Relaxed structures: Zr3P2S3

A uniaxial stress strained Zr3P2S3 along [0001]. Positive strain is tensile. Indices refer to the conventional cell of the ordered crystal (P-62m). The atoms and the rest of the lattice relaxed, so that the only stress is the imposed one.

Zr3P2S3 (P-62m), -0.5% uniaxial strain along [0001], relaxed in PBEsol (GPAW):
{"group": "P-62m", "cell": {"a": 7.066, "c": 3.525}, "sites": [["P", "2c", "1/3", "2/3", 0], ["S", "3g", 0, 0.2461, 0.5], ["Zr", "3g", 0, 0.5991, 0.5]]}

Zr3P2S3 (P-62m), -1% uniaxial strain along [0001], relaxed in PBEsol (GPAW):
{"group": "P-62m", "cell": {"a": 7.071, "c": 3.508}, "sites": [["P", "2c", "1/3", "2/3", 0], ["S", "3g", 0, 0.2463, 0.5], ["Zr", "3g", 0, 0.5993, 0.5]]}

Zr3P2S3 (P-62m), -1.5% uniaxial strain along [0001], relaxed in PBEsol (GPAW):
{"group": "P-62m", "cell": {"a": 7.075, "c": 3.49}, "sites": [["P", "2c", "1/3", "2/3", 0], ["S", "3g", 0, 0.2465, 0.5], ["Zr", "3g", 0, 0.5994, 0.5]]}

Zr3P2S3 (P-62m), -1.5% uniaxial strain along [0001], other dimensions held, relaxed in PBEsol (GPAW):
{"group": "P-62m", "cell": {"a": 7.062, "c": 3.49}, "sites": [["P", "2c", "1/3", "2/3", 0], ["S", "3g", 0, 0.246, 0.5], ["Zr", "3g", 0, 0.5993, 0.5]]}
